Relaxed crystal structures

CuBeAlO3 (R3m), relaxed in r2SCAN:
{"group": "R3m", "cell": {"a": 2.793, "c": 23.476}, "sites": [["Cu", "3a", 0, 0, 0.9207], ["Al", "3a", 0, 0, 0.7083], ["Be", "3a", 0, 0, 0.4867], ["O", "3a", 0, 0, 0.0001], ["O", "3a", 0, 0, 0.4171], ["O", "3a", 0, 0, 0.8408]]}

CuBeAlO3 (P3m1), relaxed in r2SCAN:
{"group": "P3m1", "cell": {"a": 2.793, "c": 7.827}, "sites": [["Cu", "1a", 0, 0, 0.763], ["Al", "1b", "1/3", "2/3", 0.1257], ["Be", "1c", "2/3", "1/3", 0.4613], ["O", "1a", 0, 0, 0.0014], ["O", "1c", "2/3", "1/3", 0.2523], ["O", "1a", 0, 0, 0.5235]]}

AgBeAlO3 (P3m1), relaxed in r2SCAN:
{"group": "P3m1", "cell": {"a": 2.822, "c": 8.316}, "sites": [["Ag", "1a", 0, 0, 0.7457], ["Al", "1b", "1/3", "2/3", 0.1161], ["Be", "1c", "2/3", "1/3", 0.4311], ["O", "1a", 0, 0, 0.0005], ["O", "1c", "2/3", "1/3", 0.2349], ["O", "1a", 0, 0, 0.4893]]}
